Relaxed crystal structures

Ba2Rh3Pb (R-3m), relaxed in r2SCAN:
{"group": "R-3m", "cell": {"a": 6.013, "c": 13.009}, "sites": [["Rh", "9d", 0.5, 0, 0.5], ["Pb", "3a", 0, 0, 0], ["Ba", "6c", 0, 0, 0.3705]]}

Ba2Rh3Pb (P63/mmc), relaxed in r2SCAN:
{"group": "P6_3/mmc", "cell": {"a": 5.925, "c": 8.953}, "sites": [["Rh", "6h", 0.8244, 0.6488, 0.25], ["Pb", "2a", 0, 0, 0], ["Ba", "4f", "1/3", "2/3", 0.0701]]}

Sr2Rh3Pb (R-3m), relaxed in r2SCAN:
{"group": "R-3m", "cell": {"a": 5.805, "c": 13.03}, "sites": [["Rh", "9d", 0.5, 0, 0.5], ["Pb", "3a", 0, 0, 0], ["Sr", "6c", 0, 0, 0.3745]]}

RbRh3Pb2 (P6/mmm), relaxed in r2SCAN:
{"group": "P6/mmm", "cell": {"a": 6.115, "c": 4.118}, "sites": [["Rh", "3f", 0.5, 0, 0], ["Rb", "1b", 0, 0, 0.5], ["Pb", "2d", "1/3", "2/3", 0.5]]}
